Relaxed structures from a DFT study of As on Si's site next to O on C's site in SiC (P63mc)

They can include metastable forms and reference structures, such as a clean host or a free molecule. Learned potentials proposed many of the starting structures, and made any amorphous part.

A periodic cell (AsC199OSi199, charge +2, net moment 1 μB), relaxed in DD-r2SCAN (15.1% exact exchange):
400
Lattice="15.3472 0 0 -7.6736 13.2911 0 0 0 20.0951" pbc="T T T"
Si -0.001 0 0
Si 3.069 0 0
Si 6.138 0 0
Si 9.208 -0.001 -0.002
Si 12.277 -0.001 -0.002
Si -1.536 2.658 0
Si 1.535 2.659 0.003
Si 4.603 2.659 0.003
Si 7.673 2.658 0
Si 10.742 2.658 -0.001
Si -0.001 5.317 -0.001
Si 3.069 5.318 0
Si 6.138 5.317 -0.001
C -1.535 2.656 1.885
C 1.536 2.655 1.89
C 4.602 2.655 1.89
C 7.673 2.656 1.885
C 10.742 2.656 1.883
C 0 5.314 1.884
C 3.069 5.315 1.885
C 6.138 5.314 1.884
C 9.207 5.314 1.883
C 12.278 5.314 1.883
C -1.535 7.972 1.882
C 1.534 7.974 1.883
C 4.603 7.974 1.883
C 7.673 7.972 1.882
C 10.742 7.971 1.882
C -3.07 10.631 1.885
C 0 10.632 1.883
C 3.069 10.632 1.883
C 6.138 10.632 1.883
C 9.208 10.63 1.885
C -7.673 13.289 1.887
C -4.605 13.287 1.888
C -1.536 13.289 1.887
C 1.534 13.289 1.884
C 4.604 13.289 1.884
Si -0.001 1.771 2.51
Si 3.069 1.765 2.516
Si 6.139 1.771 2.51
Si 9.208 1.77 2.509
Si 12.277 1.77 2.509
Si -1.535 4.428 2.509
Si 1.535 4.429 2.51
Si 4.603 4.429 2.51
Si 7.673 4.428 2.509
Si 10.742 4.427 2.508
Si -3.069 7.084 2.506
Si 0.001 7.086 2.507
Si 3.069 7.088 2.509
Si 6.137 7.086 2.507
Si 9.207 7.084 2.506
Si -4.605 9.741 2.504
Si -1.533 9.743 2.505
Si 1.535 9.745 2.508
Si 4.603 9.745 2.508
Si 7.671 9.743 2.505
Si -6.139 12.402 2.509
Si -3.07 12.402 2.509
Si 0 12.403 2.508
Si 3.069 12.403 2.509
Si 6.137 12.403 2.508
C 0 1.769 4.404
C 3.069 1.757 4.421
C 6.137 1.769 4.404
C 9.207 1.769 4.402
C 12.278 1.769 4.402
C -1.534 4.426 4.401
C 1.536 4.426 4.403
C 4.601 4.426 4.403
C 7.671 4.426 4.401
C 10.742 4.426 4.401
C -3.069 7.083 4.4
C 0.002 7.084 4.4
C 3.069 7.087 4.401
C 6.135 7.084 4.4
C 9.206 7.083 4.399
C -4.605 9.738 4.4
C -1.532 9.74 4.401
C 1.535 9.745 4.402
C 4.603 9.745 4.402
C 7.67 9.74 4.401
C -6.139 12.397 4.411
C -3.07 12.397 4.411
C -0.001 12.402 4.403
C 3.069 12.403 4.401
C 6.139 12.402 4.403
Si 1.533 2.657 5.018
Si 4.605 2.657 5.018
Si 7.674 2.656 5.019
Si 10.742 2.655 5.019
Si 13.811 2.656 5.019
Si 0.001 5.312 5.017
Si 3.069 5.316 5.019
Si 6.137 5.312 5.017
Si 9.207 5.309 5.017
Si 12.278 5.309 5.017
Si -1.532 7.964 5.013
Si 1.535 7.972 5.018
Si 4.603 7.972 5.018
Si 7.67 7.964 5.013
Si 10.742 7.962 5.012
Si -3.065 10.618 5.001
Si 0.002 10.63 5.016
Si 3.069 10.632 5.019
Si 6.136 10.63 5.016
Si 9.203 10.618 5.001
Si -4.605 13.273 5.027
Si -1.532 13.29 5.015
Si 1.536 13.29 5.018
Si 4.602 13.29 5.018
Si 7.669 13.29 5.015
C -1.533 2.654 6.908
C 1.538 2.655 6.909
C 4.6 2.655 6.909
C 7.671 2.654 6.908
C 10.742 2.653 6.906
C 0.003 5.312 6.905
C 3.069 5.316 6.907
C 6.134 5.312 6.905
C 9.206 5.308 6.905
C 12.279 5.308 6.905
C -1.529 7.962 6.901
C 1.535 7.974 6.906
C 4.603 7.974 6.906
C 7.667 7.962 6.901
C 10.743 7.96 6.903
C -3.064 10.609 6.906
C -0.004 10.63 6.906
C 3.069 10.632 6.907
C 6.141 10.63 6.906
C 9.202 10.609 6.906
C -7.673 13.288 6.909
C -1.537 13.288 6.909
C 1.533 13.288 6.906
C 4.605 13.288 6.906
C -4.605 13.248 6.979
Si 1.523 0.892 7.517
Si 4.615 0.892 7.517
Si 7.678 0.885 7.531
Si 10.742 0.883 7.532
Si 13.807 0.885 7.531
Si -0.003 3.545 7.532
Si 6.141 3.545 7.532
Si 9.209 3.538 7.533
Si 12.276 3.538 7.533
Si 3.069 3.551 7.533
Si -1.533 6.19 7.53
Si 1.534 6.203 7.533
Si 4.604 6.203 7.533
Si 7.67 6.19 7.53
Si 10.742 6.184 7.53
Si -3.063 8.824 7.521
Si 9.201 8.824 7.521
Si 0.001 8.855 7.53
Si 3.069 8.86 7.532
Si 6.137 8.855 7.53
Si -4.605 11.44 7.453
Si -1.533 11.517 7.518
Si 1.534 11.518 7.53
Si 4.603 11.518 7.53
Si 7.67 11.517 7.517
O -4.605 11.083 9.254
C 7.669 0.883 9.425
C 10.743 0.882 9.424
C 13.816 0.883 9.425
C 1.485 0.953 9.424
C 4.653 0.953 9.424
C 9.208 3.536 9.425
C 12.277 3.536 9.425
C -0.01 3.558 9.425
C 3.069 3.563 9.43
C 6.148 3.558 9.425
C -1.535 6.192 9.422
C 1.532 6.21 9.426
C 4.606 6.21 9.426
C 7.673 6.192 9.422
C 10.743 6.183 9.422
C -3.062 8.815 9.417
C 9.2 8.815 9.417
C -0.006 8.861 9.423
C 3.069 8.865 9.424
C 6.144 8.861 9.423
C -1.588 11.523 9.412
C 1.523 11.52 9.423
C 4.615 11.52 9.423
C 7.726 11.523 9.412
Si 9.211 0 10.049
Si 12.274 0 10.049
Si 10.743 2.653 10.049
Si 9.206 5.304 10.048
Si 12.279 5.304 10.048
Si -1.52 7.949 10.048
Si 7.658 7.949 10.048
Si 10.743 7.936 10.05
Si 1.536 7.981 10.047
Si 4.602 7.981 10.047
Si -3.025 10.535 10.034
Si 9.163 10.535 10.033
Si -0.005 10.627 10.046
Si 3.069 10.633 10.047
Si 6.143 10.627 10.045
Si 6.16 0 10.063
Si 15.325 0 10.063
As 3.069 0.2 10.134
Si 1.522 2.733 10.069
Si 4.616 2.733 10.069
Si 7.676 2.66 10.051
Si 13.809 2.66 10.051
Si -0.002 5.328 10.051
Si 3.069 5.341 10.052
Si 6.14 5.328 10.051
C 0.003 0.007 11.932
C 6.135 0.007 11.932
C 9.207 0.003 11.93
C 12.278 0.003 11.93
C -1.534 2.661 11.932
C 1.532 2.68 11.942
C 4.606 2.68 11.942
C 7.672 2.661 11.932
C 10.742 2.658 11.931
C -3.07 5.315 11.93
C -0.003 5.326 11.933
C 3.069 5.329 11.935
C 6.141 5.326 11.933
C 9.208 5.315 11.93
C -1.539 7.977 11.927
C 1.532 7.983 11.93
C 4.606 7.983 11.93
C 7.677 7.977 11.927
C 10.743 7.97 11.927
C -6.109 10.649 11.888
C -3.101 10.649 11.889
C -0.009 10.64 11.924
C 3.069 10.639 11.928
C 6.146 10.64 11.924
C 3.069 0.047 12.019
Si -0.005 1.786 12.572
Si 3.069 1.846 12.61
Si 6.142 1.786 12.572
Si 9.209 1.776 12.564
Si 12.276 1.776 12.564
Si -1.536 4.435 12.565
Si 7.674 4.435 12.565
Si 10.743 4.429 12.563
Si 1.53 4.456 12.574
Si 4.607 4.456 12.574
Si -3.069 7.083 12.563
Si 0 7.097 12.566
Si 3.069 7.102 12.565
Si 6.137 7.097 12.566
Si 9.207 7.083 12.563
Si -4.605 9.734 12.56
Si -1.534 9.746 12.551
Si 7.672 9.746 12.551
Si 1.534 9.752 12.56
Si 4.603 9.752 12.56
Si -6.161 12.408 12.576
Si -3.049 12.408 12.576
Si 0.005 12.41 12.565
Si 3.069 12.409 12.563
Si 6.132 12.41 12.565
C 10.743 4.432 14.45
C -3.071 7.09 14.448
C 9.208 7.09 14.448
C -4.605 9.75 14.441
C -1.544 9.755 14.436
C 1.532 9.753 14.446
C 4.606 9.753 14.446
C 7.682 9.755 14.436
C -6.138 12.408 14.449
C -3.071 12.408 14.449
C -0.002 12.411 14.448
C 3.069 12.41 14.449
C 6.14 12.41 14.448
C 0.002 1.778 14.454
C 3.069 1.79 14.474
C 6.136 1.778 14.454
C 9.207 1.776 14.451
C 12.278 1.776 14.451
C -1.535 4.434 14.451
C 1.533 4.441 14.457
C 4.604 4.441 14.457
C 7.672 4.434 14.451
C -0.002 7.096 14.451
C 3.069 7.097 14.451
C 6.14 7.096 14.451
Si -0.004 0.006 15.078
Si 3.069 0.008 15.08
Si 6.142 0.006 15.078
Si 9.209 0.005 15.074
Si 12.276 0.005 15.075
Si -1.538 2.663 15.077
Si 1.528 2.673 15.089
Si 4.61 2.673 15.089
Si 7.675 2.663 15.077
Si 10.742 2.661 15.075
Si -3.071 5.317 15.074
Si -0.004 5.324 15.078
Si 3.069 5.327 15.08
Si 6.141 5.324 15.078
Si 9.209 5.317 15.074
Si -4.605 7.973 15.072
Si -1.538 7.978 15.07
Si 1.533 7.981 15.074
Si 4.604 7.981 15.074
Si 7.676 7.978 15.07
Si -6.137 10.634 15.076
Si -3.072 10.634 15.076
Si -0.002 10.638 15.07
Si 3.069 10.638 15.072
Si 6.14 10.638 15.07
C 0.001 0.003 16.956
C 3.069 0.003 16.956
C 6.137 0.003 16.956
C 9.207 0.002 16.955
C 12.278 0.002 16.955
C -1.535 2.661 16.957
C 1.533 2.664 16.964
C 4.605 2.664 16.964
C 7.673 2.661 16.957
C 10.742 2.66 16.956
C -3.07 5.319 16.955
C -0.001 5.32 16.958
C 3.069 5.321 16.959
C 6.139 5.32 16.958
C 9.208 5.319 16.955
C -4.605 7.978 16.953
C -1.536 7.979 16.952
C 1.534 7.978 16.955
C 4.604 7.978 16.955
C 7.674 7.979 16.952
C -6.138 10.635 16.953
C -3.071 10.635 16.953
C -0.003 10.635 16.951
C 3.069 10.635 16.953
C 6.141 10.635 16.951
Si 1.533 0.89 17.589
Si 4.605 0.89 17.589
Si 7.674 0.889 17.586
Si 10.742 0.888 17.585
Si 13.811 0.889 17.586
Si -0.003 3.549 17.59
Si 3.069 3.55 17.591
Si 6.141 3.549 17.59
Si 9.208 3.546 17.586
Si 12.277 3.546 17.586
Si -1.536 6.206 17.584
Si 1.533 6.207 17.587
Si 4.604 6.207 17.587
Si 7.674 6.206 17.584
Si 10.743 6.204 17.584
Si -3.07 8.862 17.584
Si -0.001 8.863 17.583
Si 3.069 8.864 17.584
Si 6.139 8.863 17.583
Si 9.208 8.862 17.584
Si -4.605 11.521 17.586
Si -1.535 11.521 17.584
Si 1.534 11.521 17.583
Si 4.604 11.521 17.583
Si 7.673 11.521 17.584
C 1.535 0.886 19.477
C 4.603 0.886 19.477
C 7.672 0.886 19.475
C 10.742 0.886 19.474
C 13.813 0.886 19.475
C 0 3.545 19.478
C 3.069 3.545 19.478
C 6.138 3.545 19.478
C 9.208 3.544 19.474
C 12.277 3.544 19.474
C -1.536 6.203 19.473
C 1.534 6.204 19.475
C 4.604 6.204 19.475
C 7.673 6.203 19.473
C 10.742 6.203 19.472
C -3.07 8.861 19.473
C -0.001 8.862 19.472
C 3.069 8.862 19.473
C 6.139 8.861 19.472
C 9.208 8.861 19.473
C -4.605 11.519 19.474
C -1.536 11.519 19.473
C 1.534 11.519 19.472
C 4.604 11.519 19.472
C 7.674 11.519 19.473
Si -3.07 5.316 20.093
Si 9.208 5.316 20.093
Si -4.605 7.974 20.092
Si -1.535 7.974 20.092
Si 1.534 7.976 20.093
Si 4.603 7.976 20.093
Si 7.673 7.974 20.092
Si -6.14 10.632 20.093
Si -3.07 10.632 20.093
Si 0 10.633 20.092
Si 3.069 10.633 20.092
Si 6.138 10.633 20.092

A periodic cell (AsC199OSi199, charge +1), relaxed in DD-r2SCAN (15.1% exact exchange):
400
Lattice="15.3472 0 0 -7.6736 13.2911 0 0 0 20.0951" pbc="T T T"
Si 6.138 0 0
Si 9.208 0.001 0.001
Si 7.672 2.659 -0.002
Si 10.742 2.659 -0.001
Si -3.07 5.317 0.001
Si 0 5.316 0
Si 9.207 5.317 -0.002
Si -4.605 7.976 0
Si -1.535 7.976 0.004
Si 1.536 7.974 0.001
Si -3.07 10.633 0.001
Si -0.001 10.633 0.004
Si 3.07 10.633 0
C 3.066 0.003 1.884
C 6.135 0.001 1.887
C 9.204 0.002 1.885
C 12.273 0.002 1.882
C 15.342 0.003 1.88
C 1.531 2.662 1.881
C 4.602 2.66 1.881
C 7.671 2.66 1.883
C 10.74 2.66 1.884
C 13.809 2.661 1.882
C -0.003 5.32 1.884
C 3.068 5.318 1.882
C 6.137 5.318 1.882
C 9.206 5.318 1.883
C 12.274 5.319 1.885
C -4.607 7.978 1.887
C -1.539 7.98 1.891
C 1.532 7.976 1.885
C 4.602 7.975 1.882
C 7.671 7.975 1.881
C -3.075 10.636 1.888
C -0.006 10.634 1.891
C 3.065 10.634 1.884
C 6.134 10.635 1.881
C 9.204 10.635 1.884
Si -0.005 1.776 2.507
Si 3.065 1.778 2.504
Si 6.136 1.774 2.51
Si 9.205 1.774 2.511
Si 12.274 1.775 2.51
Si -1.538 4.433 2.511
Si 1.532 4.435 2.508
Si 4.602 4.433 2.508
Si 7.671 4.432 2.51
Si 10.74 4.432 2.511
Si -3.073 7.091 2.513
Si -0.003 7.092 2.513
Si 3.067 7.09 2.51
Si 6.136 7.089 2.508
Si 9.205 7.09 2.51
Si -4.608 9.75 2.512
Si 1.53 9.748 2.513
Si 4.599 9.747 2.508
Si 7.666 9.747 2.504
Si -1.544 9.752 2.521
Si -6.146 12.409 2.504
Si -3.074 12.407 2.512
Si -0.003 12.407 2.513
Si 3.065 12.407 2.511
Si 6.133 12.407 2.507
C -0.007 1.778 4.399
C 3.062 1.784 4.395
C 6.134 1.774 4.402
C 9.204 1.774 4.403
C 12.272 1.775 4.401
C -1.539 4.436 4.402
C 1.53 4.438 4.398
C 4.601 4.434 4.401
C 7.67 4.432 4.401
C 10.739 4.434 4.403
C -3.074 7.093 4.405
C -0.006 7.096 4.404
C 3.065 7.091 4.401
C 6.135 7.09 4.401
C 9.204 7.092 4.403
C 1.526 9.749 4.404
C 4.595 9.747 4.398
C 7.66 9.748 4.395
C -4.614 9.753 4.411
C -1.553 9.757 4.425
C -6.149 12.411 4.396
C -3.079 12.411 4.411
C -0.006 12.407 4.405
C 3.063 12.407 4.402
C 6.131 12.408 4.399
Si 3.057 0.017 4.999
Si 6.136 0.003 5.021
Si 9.203 0.002 5.023
Si 12.269 0.004 5.02
Si 15.335 0.007 5.014
Si 1.526 2.669 5.014
Si 4.6 2.663 5.017
Si 7.67 2.66 5.02
Si 10.738 2.661 5.021
Si 13.805 2.664 5.02
Si -0.005 5.323 5.02
Si 3.066 5.32 5.019
Si 6.136 5.318 5.02
Si 9.205 5.318 5.02
Si 12.274 5.32 5.023
Si -1.54 7.978 5.027
Si 1.531 7.977 5.023
Si 4.599 7.976 5.019
Si 7.667 7.976 5.017
Si 10.739 7.975 5.021
Si -3.091 10.645 5.042
Si -0.006 10.636 5.027
Si 3.061 10.634 5.02
Si 6.125 10.635 5.014
Si 9.188 10.636 4.999
C 3.047 0.03 6.89
C 6.134 0 6.909
C 9.201 0 6.909
C 12.266 0.004 6.905
C 15.331 0.009 6.904
C 1.523 2.675 6.899
C 4.598 2.659 6.905
C 7.669 2.659 6.906
C 10.737 2.662 6.907
C 13.804 2.666 6.905
C -3.073 5.323 6.909
C -0.005 5.326 6.905
C 3.067 5.319 6.905
C 6.137 5.318 6.906
C 9.205 5.32 6.906
C -4.606 7.979 6.909
C -1.54 7.984 6.912
C 1.532 7.976 6.908
C 4.601 7.975 6.905
C 7.669 7.98 6.905
C -0.01 10.633 6.911
C 3.059 10.632 6.905
C 6.118 10.635 6.899
C 9.171 10.637 6.89
C -3.12 10.662 6.987
Si 1.504 0.917 7.523
Si 4.6 0.888 7.515
Si 7.671 0.889 7.535
Si 10.734 0.891 7.535
Si 13.794 0.897 7.532
Si 3.063 3.55 7.53
Si 6.136 3.545 7.531
Si 9.203 3.547 7.534
Si -0.012 3.558 7.532
Si 12.269 3.55 7.535
Si -1.537 6.206 7.539
Si 1.533 6.205 7.535
Si 4.602 6.204 7.533
Si 7.672 6.205 7.531
Si 10.739 6.204 7.535
Si -3.073 8.854 7.547
Si 0.001 8.86 7.541
Si 3.067 8.861 7.535
Si 6.131 8.864 7.53
Si 9.205 8.863 7.515
Si -1.53 11.525 7.547
Si 1.531 11.519 7.539
Si 4.587 11.523 7.532
Si 7.632 11.53 7.523
Si -4.697 11.572 7.453
O -5.164 11.842 9.148
C 4.577 0.832 9.407
C 1.487 0.94 9.419
C 7.667 0.885 9.426
C 10.732 0.891 9.426
C 13.789 0.9 9.422
C 3.067 3.54 9.422
C 6.132 3.533 9.422
C 9.202 3.548 9.425
C -0.013 3.556 9.423
C 12.268 3.551 9.426
C -1.523 6.188 9.43
C 1.541 6.196 9.427
C 4.608 6.2 9.424
C 7.68 6.214 9.422
C 10.741 6.209 9.426
C -3.018 8.78 9.438
C 0.019 8.85 9.433
C 3.078 8.858 9.427
C 6.141 8.865 9.422
C 9.241 8.911 9.407
C -1.439 11.515 9.438
C 1.553 11.517 9.43
C 4.588 11.525 9.423
C 7.603 11.533 9.419
Si 12.262 0.005 10.047
Si 15.309 0.022 10.044
Si 2.994 0.073 10.014
Si 4.594 2.647 10.042
Si 1.514 2.691 10.048
Si 7.673 2.657 10.048
Si 10.737 2.662 10.048
Si 13.8 2.669 10.047
Si 3.076 5.314 10.047
Si 6.14 5.316 10.045
Si 9.209 5.318 10.048
Si 4.609 7.97 10.047
Si 7.678 7.989 10.042
Si 6.1 10.634 10.048
Si 9.107 10.662 10.014
Si -3.067 5.319 10.05
Si 0.005 5.314 10.051
Si -1.491 7.942 10.067
Si -4.594 7.971 10.056
Si 1.551 7.965 10.052
As -3.038 10.615 10.105
Si 0.05 10.612 10.067
Si 3.074 10.63 10.051
Si -1.526 13.284 10.056
Si 1.533 13.288 10.05
C 12.276 0.001 11.93
C 15.342 0.003 11.925
C 4.606 2.644 11.922
C -1.536 2.66 11.93
C 1.536 2.655 11.929
C 7.675 2.655 11.93
C 10.742 2.659 11.931
C -3.066 5.317 11.933
C 0.01 5.308 11.935
C 3.077 5.31 11.93
C 6.145 5.313 11.927
C 9.212 5.317 11.93
C -4.594 7.977 11.932
C -1.511 7.959 11.947
C 1.549 7.967 11.937
C 4.614 7.972 11.93
C 7.687 7.98 11.922
C 0.025 10.621 11.947
C 3.081 10.629 11.935
C 6.143 10.634 11.929
C -6.105 10.655 11.88
C -4.607 13.25 11.88
C -1.532 13.282 11.932
C 1.536 13.288 11.933
C -2.999 10.593 12.042
Si 3.071 1.763 12.542
Si 7.682 9.75 12.542
Si -0.004 1.776 12.56
Si 6.144 1.767 12.561
Si 9.211 1.77 12.562
Si 12.277 1.773 12.561
Si -1.531 4.43 12.563
Si 1.543 4.426 12.565
Si 4.609 4.424 12.557
Si 7.679 4.428 12.56
Si 10.747 4.43 12.562
Si -3.055 7.084 12.568
Si 0.019 7.074 12.573
Si 3.081 7.082 12.564
Si 6.147 7.087 12.557
Si 9.216 7.087 12.561
Si -4.588 9.739 12.57
Si -1.479 9.715 12.609
Si 1.557 9.738 12.573
Si 4.612 9.742 12.565
Si -6.147 12.41 12.554
Si -3.054 12.396 12.57
Si 0.011 12.395 12.568
Si 3.072 12.402 12.563
Si 6.134 12.407 12.56
C 0.001 1.771 14.447
C 3.073 1.759 14.433
C 6.143 1.767 14.447
C 12.28 1.771 14.45
C 4.61 4.424 14.445
C 7.679 4.428 14.448
C 6.147 7.087 14.445
C 9.215 7.087 14.447
C 7.687 9.751 14.433
C -6.135 12.403 14.439
C 6.141 12.405 14.447
C 9.211 1.769 14.451
C -1.53 4.429 14.452
C 1.542 4.425 14.452
C 10.747 4.429 14.451
C -3.062 7.088 14.456
C 0.012 7.08 14.459
C 3.079 7.083 14.452
C -4.6 9.746 14.451
C -1.508 9.732 14.484
C 1.548 9.741 14.459
C 4.613 9.744 14.452
C -3.067 12.402 14.451
C 0.004 12.398 14.456
C 3.073 12.402 14.452
Si 0.001 0 15.069
Si 12.279 0 15.072
Si -1.534 2.657 15.072
Si 1.538 2.652 15.067
Si 4.608 2.652 15.066
Si 7.678 2.656 15.072
Si 10.745 2.657 15.073
Si -3.065 5.314 15.075
Si 0.007 5.31 15.077
Si 3.076 5.312 15.072
Si 6.144 5.313 15.069
Si 9.213 5.314 15.072
Si -4.598 7.971 15.075
Si -1.522 7.963 15.09
Si 1.545 7.969 15.079
Si 4.612 7.971 15.072
Si 7.681 7.975 15.066
Si -6.133 10.633 15.072
Si -3.056 10.625 15.075
Si 0.016 10.627 15.09
Si 3.078 10.63 15.077
Si 6.146 10.633 15.067
Si -4.601 13.286 15.072
Si -1.529 13.288 15.075
Si 1.539 13.289 15.075
C 4.605 2.654 16.949
C 7.677 7.976 16.949
C 12.28 -0.001 16.955
C -1.533 2.657 16.955
C 1.538 2.654 16.951
C 7.675 2.656 16.954
C 10.745 2.657 16.955
C -3.067 5.315 16.958
C 0.003 5.313 16.959
C 3.073 5.314 16.955
C 6.141 5.315 16.952
C 9.211 5.316 16.954
C -4.601 7.974 16.956
C -1.53 7.968 16.968
C 1.54 7.972 16.961
C 4.608 7.973 16.955
C -6.136 10.633 16.953
C -3.065 10.63 16.957
C 0.008 10.632 16.968
C 3.074 10.632 16.959
C 6.144 10.632 16.951
C -7.671 13.29 16.951
C -4.603 13.288 16.953
C -1.533 13.288 16.956
C 1.537 13.29 16.958
Si 1.536 0.884 17.582
Si 4.606 0.884 17.583
Si 7.676 0.885 17.585
Si 10.745 0.886 17.585
Si 13.814 0.885 17.582
Si 0.002 3.541 17.583
Si 3.072 3.542 17.581
Si 6.14 3.543 17.58
Si 9.21 3.544 17.583
Si 12.279 3.543 17.585
Si -1.532 6.198 17.591
Si 1.538 6.2 17.586
Si 4.607 6.201 17.583
Si 7.675 6.202 17.58
Si 10.745 6.201 17.585
Si -3.065 8.858 17.588
Si 0.005 8.858 17.592
Si 3.074 8.859 17.586
Si 6.142 8.86 17.581
Si 9.211 8.86 17.583
Si -4.601 11.517 17.584
Si -1.53 11.517 17.588
Si 1.54 11.519 17.591
Si 4.608 11.518 17.583
Si 7.676 11.519 17.582
C 1.534 0.886 19.472
C 4.604 0.886 19.473
C 7.673 0.886 19.475
C 10.742 0.887 19.474
C 13.812 0.887 19.472
C 0 3.544 19.473
C 3.069 3.544 19.471
C 6.138 3.544 19.471
C 9.207 3.545 19.473
C 12.277 3.545 19.474
C -1.535 6.202 19.48
C 1.535 6.202 19.475
C 4.604 6.202 19.472
C 7.673 6.203 19.471
C 10.743 6.204 19.475
C -3.069 8.861 19.478
C 0.001 8.86 19.48
C 3.07 8.861 19.475
C 6.139 8.861 19.471
C 9.208 8.861 19.472
C -4.604 11.519 19.474
C -1.535 11.519 19.478
C 1.535 11.519 19.48
C 4.604 11.519 19.473
C 7.674 11.519 19.472
Si -0.002 0.001 20.091
Si 3.069 0.001 20.093
Si 12.277 0.001 20.093
Si -1.536 2.659 20.093
Si 1.534 2.659 20.091
Si 4.604 2.659 20.091
Si 3.07 5.316 20.093
Si 6.139 5.317 20.091
Si 4.604 7.975 20.093
Si 7.673 7.975 20.091
Si -6.14 10.633 20.093
Si 6.138 10.633 20.091
